Relaxed structures from a DFT study of interstitial Ti at the 90° Shockley partial in Si (Fd-3m)

They can include metastable forms and reference structures, such as a clean host or a free molecule. Learned potentials proposed many of the starting structures, and made any amorphous part.

The defect in the dipole's cell (Si576Ti, charge +2, net moment 2 μB), relaxed in r2SCAN:
577
Lattice="18.8602 -18.9094 0.0129 21.0645 18.9094 -0.0214 0 0 15.3992" pbc="T T T"
Si 19.643 -16.147 0.021
Si 21.831 -15.346 0.021
Si 15.069 -12.994 0.016
Si 21.737 -12.99 0.014
Si 17.293 -12.202 0.018
Si 23.922 -12.163 0.011
Si 10.55 -9.861 0.018
Si 17.26 -9.836 0.013
Si 23.894 -9.822 0.006
Si 19.486 -9.052 0.01
Si 19.516 -6.692 0.01
Si 8.261 -5.882 0.011
Si 15.071 -5.895 0.005
Si 21.744 -5.902 0.005
Si 28.33 -5.943 0.012
Si 28.366 -3.601 0.012
Si 15.168 -3.529 0.003
Si 21.846 -3.543 0.004
Si 3.685 -2.756 0.021
Si 17.442 -2.755 0.003
Si 17.739 -0.405 0.012
Si 1.09 0.401 0.032
Si 20.258 2.749 0.004
Si 34.012 2.711 0.026
Si 7.34 2.79 0.001
Si 13.744 2.894 0.015
Si 29.323 3.439 0.04
Si 22.507 3.545 0.003
Si 36.227 3.549 0.009
Si 15.953 3.604 0.005
Si 29.359 5.837 0.02
Si 16.015 5.94 0.006
Si 22.616 5.903 0.002
Si 31.607 6.646 0.001
Si 18.225 6.71 0.002
Si 24.86 6.68 0.005
Si 24.894 9.047 0.002
Si 18.25 9.057 0.003
Si 13.848 9.817 0.019
Si 20.458 9.847 -0.003
Si 27.128 9.832 0.014
Si 13.825 12.151 0.042
Si 20.428 12.201 -0.006
Si 27.105 12.206 0.001
Si 16.02 12.929 -0.013
Si 22.635 12.995 -0.005
Si 22.543 15.353 -0.007
Si 18.136 16.142 -0.009
Si 30.577 -2.858 0.127
Si 3.354 -0.397 0.083
Si 7.633 0.428 0.072
Si 13.35 0.612 0.262
Si 31.087 -0.612 0.608
Si 11.137 0.616 1.254
Si 33.276 -0.622 1.631
Si 11.721 -3.423 1.805
Si 33.759 -2.994 1.849
Si 10.578 2.867 1.758
Si 16.329 -16.14 1.946
Si 18.531 -15.34 1.948
Si 18.423 -12.985 1.94
Si 25.022 -12.961 1.922
Si 13.897 -12.254 1.94
Si 20.631 -12.196 1.937
Si 13.893 -9.86 1.931
Si 20.595 -9.841 1.932
Si 27.181 -9.825 1.903
Si 16.133 -9.062 1.94
Si 29.401 -9.11 1.921
Si 9.431 -9.039 1.944
Si 22.804 -9.043 1.932
Si 29.388 -6.791 1.92
Si 16.166 -6.685 1.941
Si 22.828 -6.694 1.929
Si 9.437 -6.635 1.931
Si 18.413 -5.906 1.936
Si 25.044 -5.913 1.919
Si 11.688 -5.822 1.869
Si 25.124 -3.561 1.919
Si 4.838 -3.534 1.949
Si 18.517 -3.543 1.938
Si 20.768 -2.75 1.927
Si 27.337 -2.775 1.926
Si 14.058 -2.7 1.907
Si 21.047 -0.399 1.912
Si 27.601 -0.42 1.875
Si 23.32 0.393 1.861
Si 37.731 0.413 1.917
Si 23.617 2.742 1.916
Si 4.077 2.761 1.935
Si 16.966 2.756 1.934
Si 32.721 3.39 1.932
Si 19.192 3.547 1.931
Si 25.908 3.495 1.911
Si 6.228 3.607 1.905
Si 12.712 3.728 1.92
Si 32.72 5.808 1.925
Si 19.297 5.902 1.927
Si 25.986 5.872 1.919
Si 12.734 6.036 1.928
Si 14.949 6.735 1.931
Si 21.52 6.697 1.926
Si 8.341 6.763 1.86
Si 28.266 9.035 1.937
Si 14.955 9.063 1.94
Si 21.558 9.056 1.925
Si 17.152 9.846 1.928
Si 23.782 9.846 1.925
Si 17.124 12.192 1.925
Si 23.76 12.21 1.923
Si 19.318 12.982 1.923
Si 25.982 13.01 1.926
Si 19.227 15.329 1.915
Si 21.408 16.145 1.918
Si 21.097 18.503 1.93
Si 31.588 -6.053 2.016
Si 31.543 -3.734 2.047
Si 7.061 -2.705 1.957
Si 14.53 -0.372 2.008
Si 4.484 0.415 2.002
Si 16.747 0.402 1.959
Si 30.375 2.659 2.026
Si 28.246 6.637 1.956
Si 6.796 -0.339 2.107
Si 29.798 0.354 2.298
Si 11.235 -0.342 3.461
Si 34.314 0.332 3.698
Si 9.469 3.681 3.694
Si 26.086 -9.078 3.836
Si 12.777 -9.029 3.848
Si 26.079 -6.751 3.846
Si 12.793 -6.629 3.825
Si 28.301 -6.069 3.847
Si 28.243 -3.764 3.842
Si 21.843 -3.551 3.848
Si 24.07 -2.758 3.843
Si 10.661 -2.648 3.753
Si 24.294 -0.405 3.824
Si 36.615 -0.416 3.798
Si 26.514 0.38 3.77
Si 33.97 2.701 3.832
Si 13.685 2.782 3.826
Si 22.52 3.542 3.842
Si 36.208 3.522 3.841
Si 22.628 5.906 3.845
Si 9.449 6.006 3.762
Si 18.207 6.687 3.85
Si 24.873 6.686 3.842
Si 11.641 6.768 3.85
Si 18.24 9.038 3.847
Si 24.911 9.062 3.844
Si 20.422 12.189 3.847
Si 27.148 12.254 3.847
Si 22.627 12.984 3.846
Si 22.528 15.34 3.841
Si 18.131 16.152 3.837
Si 19.651 -16.143 3.872
Si 21.837 -15.34 3.872
Si 15.058 -13.016 3.861
Si 21.734 -12.991 3.863
Si 17.285 -12.218 3.863
Si 23.927 -12.196 3.857
Si 10.548 -9.866 3.865
Si 17.259 -9.851 3.859
Si 23.885 -9.854 3.854
Si 19.485 -9.063 3.857
Si 19.517 -6.702 3.855
Si 15.055 -5.869 3.863
Si 21.742 -5.906 3.853
Si 8.324 -5.802 3.864
Si 34.843 -3.622 3.862
Si 15.127 -3.492 3.868
Si 8.313 -3.387 3.854
Si 3.662 -2.765 3.865
Si 17.421 -2.741 3.864
Ti 32.668 -1.866 3.869
Si 3.343 -0.405 3.873
Si 17.723 -0.392 3.919
Si 1.113 0.409 3.851
Si 13.431 0.425 3.9
Si 19.994 0.398 3.869
Si 20.27 2.75 3.852
Si 26.977 2.709 3.874
Si 7.295 2.892 3.856
Si 15.901 3.553 3.855
Si 29.351 5.835 3.912
Si 15.993 5.905 3.856
Si 31.606 6.638 3.857
Si 11.635 9.087 3.855
Si 13.856 9.8 3.875
Si 20.448 9.834 3.85
Si 27.15 9.863 3.854
Si 13.84 12.121 3.906
Si 16.011 12.941 3.862
Si 30.363 -2.903 4.028
Si 29.308 3.439 3.97
Si 7.705 0.603 4.124
Si 29.912 -0.581 4.514
Si 9.909 0.606 5.123
Si 27.683 -0.614 5.522
Si 10.445 2.851 5.627
Si 11.711 -3.433 5.738
Si 37.723 0.408 5.721
Si 8.358 6.748 5.712
Si 16.305 -16.148 5.793
Si 18.514 -15.352 5.795
Si 18.414 -12.994 5.791
Si 25.024 -12.943 5.795
Si 13.941 -12.205 5.786
Si 20.623 -12.206 5.789
Si 20.585 -9.851 5.785
Si 13.915 -9.828 5.771
Si 27.194 -9.827 5.757
Si 22.794 -9.061 5.778
Si 29.402 -9.066 5.79
Si 9.429 -9.045 5.79
Si 16.15 -9.047 5.782
Si 16.18 -6.68 5.777
Si 22.812 -6.714 5.779
Si 29.395 -6.74 5.802
Si 9.435 -6.644 5.786
Si 31.606 -6.005 5.83
Si 18.424 -5.905 5.779
Si 25.024 -5.946 5.773
Si 11.682 -5.83 5.763
Si 4.823 -3.551 5.781
Si 25.077 -3.61 5.774
Si 18.53 -3.546 5.777
Si 27.289 -2.895 5.774
Si 7.031 -2.708 5.771
Si 14.019 -2.694 5.817
Si 20.78 -2.75 5.776
Si 21.061 -0.4 5.787
Si 33.419 -0.297 5.794
Si 4.323 0.41 5.824
Si 16.589 0.408 5.843
Si 23.299 0.407 5.768
Si 16.954 2.75 5.782
Si 4.082 2.774 5.784
Si 23.595 2.756 5.777
Si 19.188 3.54 5.774
Si 25.866 3.534 5.779
Si 32.85 3.509 5.796
Si 6.239 3.631 5.8
Si 12.658 3.581 5.753
Si 12.702 5.926 5.76
Si 19.295 5.899 5.774
Si 25.969 5.899 5.778
Si 32.784 5.887 5.778
Si 14.915 6.69 5.782
Si 21.522 6.688 5.772
Si 28.224 6.671 5.809
Si 14.938 9.03 5.797
Si 21.558 9.048 5.772
Si 28.257 9.056 5.786
Si 17.144 9.811 5.773
Si 23.782 9.834 5.771
Si 17.13 12.155 5.77
Si 23.755 12.198 5.769
Si 19.315 12.98 5.77
Si 25.975 12.994 5.77
Si 19.23 15.335 5.766
Si 21.415 16.148 5.766
Si 21.122 18.511 5.75
Si 31.58 -3.673 5.903
Si 33.759 -2.8 5.882
Si 6.53 -0.374 5.885
Si 14.266 -0.333 5.945
Si 30.607 2.727 5.89
Si 31.206 0.431 6.192
Si 9.815 -0.373 7.309
Si 26.769 0.342 7.54
Si 10.41 -2.681 7.596
Si 24.446 -0.409 7.634
Si 9.465 3.675 7.586
Si 9.441 5.997 7.639
Si 19.645 -16.146 7.721
Si 21.833 -15.345 7.72
Si 15.073 -12.989 7.718
Si 21.739 -12.989 7.713
Si 17.296 -12.199 7.718
Si 23.924 -12.161 7.711
Si 10.55 -9.86 7.717
Si 17.262 -9.834 7.713
Si 23.897 -9.82 7.706
Si 19.488 -9.051 7.71
Si 12.786 -9.05 7.698
Si 26.105 -9.04 7.683
Si 12.815 -6.665 7.674
Si 19.517 -6.69 7.709
Si 26.123 -6.701 7.697
Si 8.261 -5.882 7.71
Si 15.071 -5.895 7.704
Si 21.745 -5.901 7.706
Si 28.337 -5.934 7.721
Si 28.382 -3.59 7.727
Si 8.188 -3.509 7.699
Si 15.168 -3.529 7.702
Si 21.848 -3.543 7.705
Si 3.685 -2.756 7.72
Si 17.442 -2.755 7.702
Si 24.082 -2.751 7.698
Si 17.738 -0.405 7.71
Si 36.762 -0.412 7.677
Si 1.093 0.401 7.738
Si 19.977 0.4 7.692
Si 34.564 0.385 7.686
Si 20.257 2.75 7.703
Si 27.016 2.703 7.665
Si 34.019 2.722 7.727
Si 7.34 2.791 7.701
Si 13.744 2.894 7.714
Si 22.506 3.546 7.703
Si 15.953 3.604 7.704
Si 36.233 3.556 7.711
Si 29.356 5.847 7.724
Si 16.016 5.939 7.707
Si 22.616 5.904 7.702
Si 31.607 6.648 7.702
Si 11.646 6.737 7.679
Si 18.225 6.71 7.7
Si 24.859 6.681 7.706
Si 24.893 9.047 7.703
Si 11.642 9.059 7.687
Si 18.25 9.056 7.702
Si 13.846 9.823 7.718
Si 20.458 9.846 7.697
Si 27.128 9.831 7.714
Si 20.429 12.201 7.698
Si 27.105 12.206 7.701
Si 16.024 12.915 7.689
Si 22.636 12.994 7.695
Si 22.543 15.352 7.694
Si 18.146 16.138 7.695
Si 34.865 -3.658 7.752
Si 3.356 -0.397 7.784
Si 7.632 0.428 7.772
Si 29.315 3.455 7.756
Si 13.823 12.159 7.755
Si 30.59 -2.829 7.854
Si 13.35 0.612 7.961
Si 31.136 -0.593 8.365
Si 11.137 0.616 8.953
Si 33.331 -0.601 9.396
Si 11.721 -3.423 9.505
Si 10.578 2.867 9.458
Si 16.331 -16.139 9.649
Si 18.532 -15.339 9.647
Si 18.425 -12.984 9.64
Si 25.023 -12.96 9.622
Si 13.898 -12.25 9.641
Si 20.633 -12.195 9.637
Si 13.893 -9.858 9.631
Si 20.597 -9.84 9.632
Si 27.184 -9.823 9.604
Si 16.133 -9.06 9.639
Si 29.402 -9.102 9.622
Si 9.431 -9.039 9.644
Si 22.805 -9.042 9.632
Si 29.396 -6.783 9.629
Si 16.166 -6.684 9.64
Si 22.831 -6.692 9.629
Si 9.437 -6.635 9.631
Si 18.413 -5.906 9.635
Si 25.046 -5.91 9.622
Si 11.688 -5.822 9.569
Si 25.136 -3.559 9.622
Si 4.837 -3.534 9.649
Si 18.517 -3.542 9.637
Si 33.738 -2.89 9.643
Si 14.058 -2.7 9.607
Si 20.767 -2.749 9.627
Si 21.044 -0.398 9.609
Si 27.603 -0.425 9.579
Si 23.316 0.394 9.561
Si 37.727 0.412 9.632
Si 23.616 2.743 9.616
Si 4.077 2.761 9.635
Si 16.966 2.756 9.634
Si 32.728 3.394 9.639
Si 19.191 3.548 9.631
Si 25.907 3.495 9.615
Si 6.228 3.608 9.605
Si 12.712 3.729 9.619
Si 32.721 5.81 9.623
Si 19.297 5.903 9.627
Si 25.986 5.872 9.62
Si 12.734 6.036 9.627
Si 14.948 6.738 9.63
Si 21.52 6.697 9.626
Si 8.341 6.765 9.56
Si 28.266 9.037 9.639
Si 14.953 9.067 9.64
Si 21.557 9.056 9.626
Si 17.153 9.841 9.627
Si 23.781 9.846 9.625
Si 17.126 12.184 9.634
Si 23.759 12.211 9.624
Si 19.316 12.984 9.623
Si 25.982 13.01 9.627
Si 19.23 15.334 9.628
Si 21.41 16.146 9.619
Si 21.095 18.503 9.634
Si 31.586 -6.016 9.715
Si 27.352 -2.782 9.651
Si 7.061 -2.705 9.656
Si 14.53 -0.373 9.707
Si 4.483 0.415 9.704
Si 16.748 0.402 9.658
Si 30.378 2.659 9.73
Si 28.245 6.64 9.662
Si 31.57 -3.693 9.776
Si 6.796 -0.339 9.808
Si 29.792 0.356 10.012
Si 11.235 -0.342 11.161
Si 34.265 0.351 11.401
Si 9.469 3.681 11.393
Si 26.086 -9.073 11.535
Si 12.777 -9.029 11.548
Si 26.087 -6.745 11.545
Si 12.793 -6.629 11.524
Si 28.301 -6.043 11.547
Si 21.845 -3.55 11.547
Si 24.071 -2.757 11.541
Si 10.661 -2.648 11.453
Si 24.29 -0.404 11.52
Si 36.572 -0.415 11.492
Si 26.506 0.375 11.471
Si 33.989 2.715 11.534
Si 13.685 2.782 11.525
Si 22.52 3.542 11.542
Si 36.213 3.54 11.54
Si 22.627 5.905 11.545
Si 9.449 6.006 11.461
Si 24.873 6.686 11.542
Si 11.641 6.769 11.549
Si 18.24 9.037 11.549
Si 24.911 9.062 11.545
Si 20.419 12.19 11.549
Si 27.148 12.255 11.547
Si 22.625 12.985 11.547
Si 22.529 15.341 11.543
Si 18.113 16.149 11.54
Si 19.65 -16.143 11.573
Si 21.836 -15.34 11.571
Si 15.066 -13.004 11.56
Si 21.734 -12.99 11.562
Si 17.29 -12.21 11.562
Si 23.926 -12.195 11.556
Si 10.548 -9.868 11.565
Si 23.887 -9.852 11.553
Si 17.263 -9.845 11.559
Si 19.488 -9.059 11.557
Si 19.519 -6.699 11.554
Si 15.055 -5.868 11.563
Si 21.743 -5.904 11.552
Si 8.324 -5.803 11.564
Si 28.326 -3.737 11.552
Si 34.826 -3.618 11.576
Si 15.127 -3.492 11.568
Si 8.313 -3.388 11.554
Si 3.662 -2.765 11.566
Si 17.421 -2.741 11.564
Si 3.34 -0.405 11.574
Si 17.723 -0.392 11.619
Si 1.109 0.408 11.554
Si 13.432 0.425 11.599
Si 19.994 0.399 11.569
Si 26.979 2.703 11.573
Si 20.27 2.75 11.552
Si 7.295 2.892 11.556
Si 15.901 3.554 11.554
Si 29.353 5.83 11.614
Si 15.992 5.906 11.555
Si 31.606 6.637 11.558
Si 18.207 6.687 11.551
Si 11.636 9.088 11.554
Si 13.853 9.812 11.572
Si 20.447 9.835 11.551
Si 27.149 9.864 11.555
Si 13.84 12.134 11.602
Si 16.017 12.951 11.561
Si 30.457 -2.867 11.707
Si 29.313 3.433 11.675
Si 7.706 0.603 11.824
Si 29.9 -0.617 12.206
Si 9.909 0.607 12.823
Si 27.692 -0.613 13.213
Si 10.445 2.851 13.326
Si 11.711 -3.433 13.438
Si 33.407 -0.422 13.427
Si 37.698 0.401 13.411
Si 8.355 6.745 13.411
Si 21.105 18.511 13.449
Si 16.302 -16.15 13.49
Si 18.511 -15.353 13.495
Si 18.413 -12.995 13.491
Si 25.022 -12.945 13.495
Si 13.941 -12.204 13.485
Si 20.623 -12.207 13.488
Si 20.585 -9.852 13.485
Si 13.915 -9.828 13.471
Si 27.19 -9.832 13.455
Si 22.793 -9.061 13.477
Si 29.396 -9.072 13.488
Si 9.429 -9.046 13.49
Si 16.151 -9.046 13.481
Si 29.39 -6.751 13.492
Si 16.18 -6.679 13.477
Si 22.812 -6.715 13.478
Si 9.435 -6.644 13.486
Si 31.594 -6.009 13.531
Si 18.424 -5.904 13.479
Si 25.022 -5.945 13.469
Si 11.682 -5.831 13.463
Si 4.823 -3.551 13.481
Si 25.082 -3.61 13.47
Si 18.53 -3.546 13.476
Si 27.29 -2.895 13.452
Si 33.686 -2.783 13.454
Si 7.031 -2.708 13.471
Si 14.019 -2.695 13.517
Si 20.78 -2.75 13.474
Si 21.062 -0.4 13.487
Si 4.323 0.41 13.524
Si 16.59 0.408 13.543
Si 23.299 0.406 13.467
Si 4.081 2.773 13.484
Si 16.953 2.75 13.481
Si 23.596 2.755 13.477
Si 19.187 3.54 13.474
Si 25.868 3.532 13.476
Si 32.854 3.509 13.49
Si 6.237 3.63 13.5
Si 12.658 3.581 13.452
Si 12.702 5.926 13.458
Si 19.295 5.899 13.475
Si 25.97 5.897 13.477
Si 32.785 5.884 13.479
Si 14.914 6.692 13.481
Si 21.522 6.688 13.472
Si 28.225 6.67 13.508
Si 14.937 9.032 13.493
Si 21.557 9.047 13.472
Si 28.258 9.054 13.487
Si 17.143 9.812 13.475
Si 23.781 9.834 13.471
Si 17.127 12.154 13.467
Si 23.754 12.198 13.468
Si 19.31 12.985 13.471
Si 25.974 12.995 13.47
Si 19.229 15.341 13.46
Si 21.413 16.149 13.467
Si 31.572 -3.688 13.575
Si 6.53 -0.374 13.584
Si 14.267 -0.333 13.645
Si 30.626 2.692 13.581
Si 31.216 0.383 13.84
Si 9.816 -0.373 15.008
Si 26.77 0.338 15.225
Si 34.852 -3.641 15.301
Si 10.411 -2.681 15.296
Si 24.448 -0.409 15.334
Si 34.528 0.371 15.318
Si 9.465 3.674 15.286
Si 9.44 5.996 15.338
Si 12.785 -9.051 15.398
Si 26.102 -9.044 15.381
Si 12.815 -6.665 15.375
Si 26.117 -6.706 15.393
Si 8.188 -3.509 15.398
Si 24.08 -2.751 15.39
Si 36.738 -0.41 15.376
Si 19.978 0.4 15.392
Si 27.018 2.698 15.362
Si 11.645 6.735 15.379
Si 11.641 9.057 15.383
